Relaxed structures from a DFT study of Ti on Si's site next to a vacancy of Si in SiC (P63mc); 4H polytype, on the hexagonal site of Si and the quasi-cubic site of Si

They can include metastable forms, forms that only their symmetry keeps from distorting, and reference structures, such as a clean host or a free molecule. Many lattices were held, and may come from another functional. Learned potentials proposed many of the starting structures, and made any amorphous part.

A supercell with the defect (80 C, 78 Si and 1 Ti atoms, charge -3, net moment 1 μB), relaxed in HSE06:
159
Lattice="-6.1558 10.6622 0 7.6948 -2.6655 -10.0772 -12.3116 -5.3311 0" pbc="T T T"
Si -6.151 -5.313 -10.073
Si -4.616 -2.664 -10.074
Si 1.529 -2.667 -10.071
Si -6.157 -0.015 -10.075
Si -0.001 -0.005 -10.076
Si 4.615 2.661 -10.074
C -6.158 -5.321 -8.18
C -3.085 -5.334 -8.186
C -7.695 -2.666 -8.184
C -4.616 -2.666 -8.184
C -1.538 -2.665 -8.189
C 4.621 -2.656 -8.19
C 1.538 -2.634 -8.165
C -9.23 -0.003 -8.186
C -6.155 -0.007 -8.182
C -3.079 -0.001 -8.185
C 0.002 0.006 -8.182
C 3.076 0.004 -8.191
C -10.772 2.667 -8.188
C -7.7 2.662 -8.192
C -4.62 2.662 -8.198
C -1.538 2.666 -8.193
C 1.535 2.669 -8.195
C -6.182 5.321 -8.175
C -3.07 5.331 -8.177
C 0.007 5.334 -8.192
Si -4.62 -6.217 -7.553
Si 0.007 -3.56 -7.567
Si -1.537 -0.891 -7.557
Si 4.613 -0.886 -7.555
Si -9.233 1.775 -7.557
Si -6.155 1.78 -7.564
Si -3.082 1.783 -7.566
Si -0.006 1.782 -7.558
Si 3.072 1.776 -7.555
Si -7.698 4.439 -7.552
Si 1.537 4.444 -7.557
Si -4.608 4.458 -7.588
Si -1.558 4.456 -7.581
Si -3.086 7.094 -7.584
Si -0.004 7.109 -7.563
Si -3.076 -3.556 -7.547
Si -6.153 -3.546 -7.527
Si -7.695 -0.894 -7.544
Si -4.615 -0.897 -7.539
Si 1.539 -0.883 -7.542
C -7.699 -6.217 -5.663
C -9.243 -3.556 -5.684
C -3.076 -3.557 -5.666
C -10.772 -0.889 -5.661
C -7.699 -0.892 -5.661
C -1.538 -0.889 -5.663
C -12.312 1.777 -5.663
C -9.237 1.774 -5.661
C -6.157 1.778 -5.677
C -3.079 1.78 -5.67
C -0.004 1.779 -5.662
C -10.777 4.442 -5.661
C -7.699 4.431 -5.659
C -4.619 4.437 -5.67
C -1.532 4.44 -5.666
C -6.149 7.104 -5.667
C -3.074 7.113 -5.668
C -6.152 -3.546 -5.64
C -4.614 -0.898 -5.648
C 1.538 -0.881 -5.649
Si -3.077 5.332 -5.057
Si -9.233 -5.318 -5.025
Si -6.161 -5.319 -5.03
Si -10.767 -2.669 -5.029
Si -7.697 -2.664 -4.966
Si -1.533 -2.674 -5.038
Si -9.227 -0.006 -5.028
Si -6.157 -0.015 -5.037
Si -3.081 0.002 -5.038
Si 0 0.002 -5.033
Si -10.772 2.668 -5.035
Si -7.692 2.658 -5.034
Si -4.62 2.665 -5.042
Si -1.54 2.67 -5.041
Si -9.23 5.333 -5.035
Si -6.154 5.325 -5.047
Si 0.001 5.329 -5.04
Si -4.61 7.997 -5.042
Si -1.542 8.001 -5.042
Si -4.618 -2.665 -4.923
C -7.811 -2.711 -3.183
C -3.061 0.008 -3.162
C -6.153 0.188 -3.214
C -13.843 2.662 -3.151
C -1.548 2.669 -3.15
C -12.317 5.329 -3.159
C -9.214 5.297 -3.157
C -6.15 5.321 -3.152
C -3.074 5.332 -3.156
C -7.635 7.996 -3.159
C -9.233 -5.35 -3.14
C -10.805 -2.658 -3.144
C -4.471 -2.726 -3.11
C -12.315 0.001 -3.148
C -9.244 -0.004 -3.144
C 0.005 0.001 -3.144
C -10.774 2.662 -3.145
C -7.697 2.656 -3.146
C -4.608 2.669 -3.148
C -4.597 7.987 -3.15
Si -10.761 -4.435 -2.526
Si -7.686 -4.375 -2.536
Si -12.319 -1.778 -2.521
Si -9.199 -1.806 -2.532
Si -3.046 -1.783 -2.546
Si -13.849 0.89 -2.523
Si -10.77 0.884 -2.518
Si -7.701 0.862 -2.504
Si -4.603 0.869 -2.512
Si -1.535 0.892 -2.518
Si -9.227 3.546 -2.518
Si -6.155 3.542 -2.524
Si -15.38 3.554 -2.522
Si -12.311 3.566 -2.52
Si -3.079 3.557 -2.523
Si -10.764 6.22 -2.545
Si -7.695 6.221 -2.533
Si -4.613 6.215 -2.525
Si -6.129 8.882 -2.522
C -2.919 -1.67 -0.681
C -10.79 6.051 -0.681
C -10.769 -4.44 -0.624
C -12.318 -1.766 -0.62
C -9.266 -1.78 -0.623
C -13.856 0.878 -0.623
C -10.774 0.888 -0.62
C -7.705 0.905 -0.615
C -4.608 0.895 -0.619
C -1.515 0.928 -0.619
C -15.378 3.548 -0.621
C -12.327 3.521 -0.622
C -9.223 3.536 -0.619
C -6.156 3.555 -0.623
C -3.08 3.558 -0.622
C -13.853 6.216 -0.624
C -7.698 6.225 -0.63
C -4.615 6.218 -0.624
C -6.116 8.886 -0.622
C -6.266 -1.705 -0.464
Ti -10.829 8.037 -0.285
Si -12.304 -5.327 -0.006
Si -10.778 -2.662 -0.004
Si -7.705 -2.651 -0.014
Si -9.231 -0.012 -0.006
Si -3.052 0.023 -0.01
Si -16.912 2.665 0
Si -10.774 2.662 -0.003
Si -4.619 2.662 -0.004
Si -15.381 5.335 -0.011
Si -12.326 5.307 -0.019
Si -9.246 5.321 -0.013
Si -6.164 5.334 -0.008
Si -7.678 8.016 -0.013
